Relaxed structures from a DFT study of these cases:
- Mg (P63/mmc)
- pseudomorphic Mg on bare TiN(100)

They can include metastable forms and reference structures, such as a clean host or a free molecule. Learned potentials proposed many of the starting structures, and made any amorphous part.

Whole layers (MgN8Ti8), relaxed in r2SCAN+rVV10 with the first 4 atoms held:
17
Lattice="2.4854 -1.6569 0 1.6569 2.4854 0 0 0 36.8" pbc="T T F"
Ti 0 0 2
N 2.071 0.414 2
N 0 0 4.112
Ti 2.071 0.414 4.112
Ti 0.001 -0.001 6.229
N 2.072 0.414 6.232
N 0.002 -0.001 8.324
Ti 2.073 0.413 8.36
Ti 0.003 -0.002 10.434
N 2.074 0.412 10.461
N 0.004 -0.002 12.558
Ti 2.075 0.412 12.56
Ti 0.004 -0.003 14.682
N 2.075 0.412 14.667
Ti 2.075 0.411 16.69
N 0.004 -0.003 16.835
Mg 0.004 -0.003 18.985

Whole layers (MgN8Ti8), relaxed in r2SCAN+rVV10 with the first 4 atoms held:
17
Lattice="2.4854 -1.6569 0 1.6569 2.4854 0 0 0 36.8" pbc="T T F"
Ti 0 0 2
N 2.071 0.414 2
N 0 0 4.112
Ti 2.071 0.414 4.112
Ti 0 0 6.235
N 2.071 0.414 6.229
N 0.001 0 8.327
Ti 2.072 0.414 8.356
Ti 0.001 -0.001 10.432
N 2.072 0.414 10.464
N 0.002 -0.001 12.555
Ti 2.073 0.413 12.57
Ti 0.002 -0.001 14.67
N 2.073 0.413 14.68
Ti 2.073 0.413 16.691
N 0.002 -0.001 16.849
Mg 0.83 1.242 19.42

Whole layers (MgN8Ti8), relaxed in r2SCAN+rVV10 with the first 4 atoms held:
17
Lattice="2.4854 -1.6569 0 1.6569 2.4854 0 0 0 36.8" pbc="T T F"
Ti 0 0 2
N 2.071 0.414 2
N 0 0 4.112
Ti 2.071 0.414 4.112
Ti 0 0 6.234
N 2.071 0.414 6.229
N 0 0 8.326
Ti 2.071 0.414 8.355
Ti 0 0 10.431
N 2.071 0.414 10.463
N 0 0 12.553
Ti 2.071 0.414 12.569
Ti 0 0 14.668
N 2.071 0.414 14.678
Ti 2.071 0.414 16.689
N 0 0 16.847
Mg 1.243 -0.828 19.419

Whole layers (MgN8Ti8), relaxed in PBEsol with the first 4 atoms held:
17
Lattice="2.4854 -1.6569 0 1.6569 2.4854 0 0 0 36.8" pbc="T T F"
Ti 0 0 2
N 2.071 0.414 2
N 0 0 4.112
Ti 2.071 0.414 4.112
Ti 0.001 0 6.212
N 2.072 0.414 6.213
N 0.001 -0.001 8.292
Ti 2.072 0.414 8.325
Ti 0.001 -0.001 10.388
N 2.072 0.413 10.413
N 0.002 -0.001 12.496
Ti 2.073 0.413 12.496
Ti 0.002 -0.001 14.602
N 2.073 0.413 14.589
Ti 2.073 0.413 16.595
N 0.002 -0.001 16.743
Mg 0.002 -0.001 18.893

Whole layers (MgN8Ti8), relaxed in rev-vdW-DF2 with the first 4 atoms held:
17
Lattice="2.4854 -1.6569 0 1.6569 2.4854 0 0 0 36.8" pbc="T T F"
Ti 0 0 2
N 2.071 0.414 2
N 0 0 4.112
Ti 2.071 0.414 4.112
Ti 0 0 6.233
N 2.071 0.414 6.235
N 0 0 8.331
Ti 2.071 0.414 8.367
Ti 0 0 10.444
N 2.071 0.414 10.473
N 0 0 12.572
Ti 2.071 0.414 12.574
Ti 0 0 14.699
N 2.071 0.414 14.684
Ti 2.071 0.414 16.707
N 0 0 16.864
Mg 0 0 19.035

Whole layers (MgN8Ti8), relaxed in RPBE with the first 4 atoms held:
17
Lattice="2.4854 -1.6569 0 1.6569 2.4854 0 0 0 36.8" pbc="T T F"
Ti 0 0 2
N 2.071 0.414 2
N 0 0 4.112
Ti 2.071 0.414 4.112
Ti 0 0 6.269
N 2.071 0.414 6.274
N 0 0 8.397
Ti 2.071 0.414 8.441
Ti 0 0 10.539
N 2.071 0.414 10.576
N 0.001 0 12.704
Ti 2.072 0.414 12.71
N 2.072 0.414 14.848
Ti 0.001 0 14.864
Ti 2.072 0.414 16.896
N 0.001 0 17.071
Mg 0.001 -0.001 19.288

Whole layers (Mg2N8Ti8), relaxed in r2SCAN+rVV10 with the first 4 atoms held:
18
Lattice="2.4854 -1.6569 0 1.6569 2.4854 0 0 0 36.8" pbc="T T F"
Ti 0 0 2
N 2.071 0.414 2
N 0 0 4.112
Ti 2.071 0.414 4.112
N 2.071 0.412 6.23
Ti 1.657 2.483 6.235
N 1.657 2.482 8.326
Ti 2.071 0.411 8.359
Ti 1.656 2.48 10.431
N 2.071 0.409 10.467
Ti 2.07 0.408 12.569
N 1.656 2.479 12.557
N 2.07 0.407 14.674
Ti 1.656 2.478 14.683
Ti 2.07 0.406 16.692
N 1.656 2.477 16.846
Mg 1.656 2.477 19.008
Mg 2.07 0.406 21.307

Whole layers (Mg2N8Ti8), relaxed in PBEsol with the first 4 atoms held:
18
Lattice="2.4854 -1.6569 0 1.6569 2.4854 0 0 0 36.8" pbc="T T F"
Ti 0 0 2
N 2.071 0.414 2
N 0 0 4.112
Ti 2.071 0.414 4.112
Ti 2.485 -1.657 6.217
N 2.071 0.415 6.212
N 2.484 -1.656 8.295
Ti 2.07 0.415 8.325
Ti 2.484 -1.656 10.386
N 2.07 0.415 10.419
N 2.484 -1.656 12.496
Ti 2.07 0.415 12.507
Ti 2.484 -1.656 14.606
N 2.069 0.416 14.598
Ti 2.069 0.416 16.598
N 2.483 -1.656 16.757
Mg 2.484 -1.656 18.919
Mg 2.07 0.415 21.239

Whole layers (Mg2N8Ti8), relaxed in rev-vdW-DF2 with the first 4 atoms held:
18
Lattice="2.4854 -1.6569 0 1.6569 2.4854 0 0 0 36.8" pbc="T T F"
Ti 0 0 2
N 2.071 0.414 2
N 0 0 4.112
Ti 2.071 0.414 4.112
Ti 2.485 -1.657 6.238
N 2.071 0.415 6.235
N 2.484 -1.656 8.334
Ti 2.07 0.415 8.368
Ti 2.484 -1.656 10.443
N 2.07 0.415 10.48
N 2.484 -1.656 12.573
Ti 2.069 0.416 12.585
Ti 2.483 -1.656 14.703
N 2.069 0.416 14.694
Ti 2.069 0.416 16.713
N 2.483 -1.656 16.877
Mg 2.483 -1.656 19.053
Mg 2.069 0.416 21.401

Whole layers (Mg2N8Ti8), relaxed in RPBE with the first 4 atoms held:
18
Lattice="2.4854 -1.6569 0 1.6569 2.4854 0 0 0 36.8" pbc="T T F"
Ti 0 0 2
N 2.071 0.414 2
N 0 0 4.112
Ti 2.071 0.414 4.112
Ti 2.483 -1.655 6.274
N 2.069 0.416 6.273
N 2.481 -1.654 8.399
Ti 2.066 0.418 8.442
Ti 2.479 -1.653 10.538
N 2.065 0.419 10.583
N 2.478 -1.652 12.705
Ti 2.063 0.419 12.721
Ti 2.477 -1.651 14.867
N 2.063 0.42 14.859
Ti 2.062 0.42 16.905
N 2.477 -1.651 17.082
Mg 2.477 -1.651 19.31
Mg 2.063 0.42 21.708

Whole layers (Mg3N8Ti8), relaxed in r2SCAN+rVV10 with the first 4 atoms held:
19
Lattice="2.4854 -1.6569 0 1.6569 2.4854 0 0 0 36.8" pbc="T T F"
Ti 0 0 2
N 2.071 0.414 2
N 0 0 4.112
Ti 2.071 0.414 4.112
Ti 0 0 6.234
N 2.071 0.414 6.231
N 2.485 -1.657 8.326
Ti 2.071 0.414 8.359
Ti 2.485 -1.657 10.433
N 2.071 0.414 10.467
N 2.485 -1.657 12.557
Ti 2.07 0.414 12.571
N 2.07 0.414 14.675
Ti 4.141 0.829 14.683
Ti 2.07 0.414 16.697
N 4.141 0.829 16.844
Mg 4.141 0.829 19.014
Mg 2.069 0.416 21.358
Mg 2.482 -1.655 23.718

Whole layers (Mg3N8Ti8), relaxed in PBEsol with the first 4 atoms held:
19
Lattice="2.4854 -1.6569 0 1.6569 2.4854 0 0 0 36.8" pbc="T T F"
Ti 0 0 2
N 2.071 0.414 2
N 0 0 4.112
Ti 2.071 0.414 4.112
N 2.071 0.414 6.213
Ti 4.142 0.828 6.216
Ti 2.07 0.414 8.326
N 4.141 0.829 8.295
N 2.07 0.414 10.419
Ti 4.141 0.829 10.389
Ti 2.069 0.414 12.507
N 4.14 0.829 12.497
N 2.069 0.415 14.599
Ti 4.14 0.829 14.605
Ti 2.069 0.415 16.601
N 4.14 0.829 16.757
Mg 4.14 0.829 18.923
Mg 2.069 0.415 21.277
Mg 4.14 0.829 23.649

Whole layers (Mg3N8Ti8), relaxed in rev-vdW-DF2 with the first 4 atoms held:
19
Lattice="2.4854 -1.6569 0 1.6569 2.4854 0 0 0 36.8" pbc="T T F"
Ti 0 0 2
N 2.071 0.414 2
N 0 0 4.112
Ti 2.071 0.414 4.112
Ti 0 0 6.237
N 2.071 0.414 6.235
N 0 0 8.333
Ti 2.071 0.414 8.368
Ti 2.485 -1.657 10.445
N 2.071 0.414 10.479
N 2.485 -1.657 12.573
Ti 2.071 0.414 12.585
Ti 2.485 -1.657 14.702
N 2.071 0.414 14.693
Ti 2.071 0.414 16.716
N 2.485 -1.657 16.875
Mg 2.485 -1.657 19.057
Mg 2.071 0.414 21.427
Mg 2.485 -1.657 23.836

Whole layers (Mg3N8Ti8), relaxed in RPBE with the first 4 atoms held:
19
Lattice="2.4854 -1.6569 0 1.6569 2.4854 0 0 0 36.8" pbc="T T F"
Ti 0 0 2
N 2.071 0.414 2
N 0 0 4.112
Ti 2.071 0.414 4.112
Ti 0.001 0 6.276
N 2.072 0.414 6.275
N 0.001 0 8.402
Ti 2.073 0.414 8.445
Ti 0.002 0 10.544
N 2.073 0.414 10.586
N 0.002 0 12.71
Ti 2.074 0.414 12.727
Ti 0.003 -0.001 14.875
N 2.074 0.414 14.865
Ti 2.074 0.414 16.919
N 0.003 -0.001 17.082
Mg 0.003 -0.001 19.328
Mg 2.074 0.414 21.769
Mg 0.003 -0.001 24.222
